Orthorhombic YLuS3 from first principles

The starting structure is a guess, made by putting other elements into another crystal's structure, and relaxing or resizing it with learned potentials.

Structure relaxed by HSE06 in our DFT code. Relaxed separately: r2SCAN (our DFT code), the machine-learned potential PET-MAD-S 1.6 and r2SCAN+rVV10 (our DFT code).

Computing times, on virtual CPUs of a shared AMD EPYC server
Method | k-points | One run
HSE06 (our DFT code) | 7×7×3 | 68 s on 4 CPUs
r2SCAN (our DFT code) | 7×7×3 | 59 s on 1 CPU
r2SCAN+rVV10 (our DFT code) | 7×7×3 | 42 s on 1 CPU
mBEEF (VASP) | 7×7×3 | not given
PET-MAD-S 1.6 | n/a | under 1 s on 1 CPU
One run is the wall time to compute the 10-atom cell from scratch, at fixed geometry with those k-points, plus any analysis of its bands, orbitals and charges, which differs between methods.

The formation energy's elemental references include the S8 molecule.

Property | HSE06 | r2SCAN | PET-MAD-S 1.6 | r2SCAN+rVV10
Band gap (eV) | 1.58 | 1.06 | n/a | 1.00
Formation energy (eV/atom) | −2.295 | −2.391 | −2.390 | −2.465
Volume per atom (Å³) | 22.01 | 21.99 | 22.03 | 21.74
Bulk modulus (GPa) | n/a | n/a | 85 | n/a
Harmonic-mean electron mass (m_e) | n/a | 0.562 | n/a | 0.557
Harmonic-mean hole mass (m_e) | n/a | 0.62 | n/a | 0.61

In HSE06 the gap is indirect. PBEsol in our DFT code disagrees on the band gap, giving 0.54 eV. Local-orbital PBEsol in the program CP2K disagrees on the band gap, giving 0.59 eV.

At 0 K, PBEsol in our DFT code finds no imaginary vibration at the zone centre.

The crystal is orthorhombic (Cmcm). Its primitive cell in extended XYZ format, in Å:
10
Lattice="1.885 -6.2141 0 1.885 6.2141 0 0 0 9.3945" pbc="T T T"
S 1.885 5.036 2.349
S 1.885 -5.036 7.046
S 1.885 -1.792 5.34
S 1.885 1.792 4.055
S 1.885 1.792 0.643
S 1.885 -1.792 8.752
Y 1.885 -3.098 2.349
Y 1.885 3.098 7.046
Lu 0 0 0
Lu 0 0 4.697

Y has 8 S at 2.69 to 3.26 Å; Lu has 6 S at 2.63 to 2.68 Å.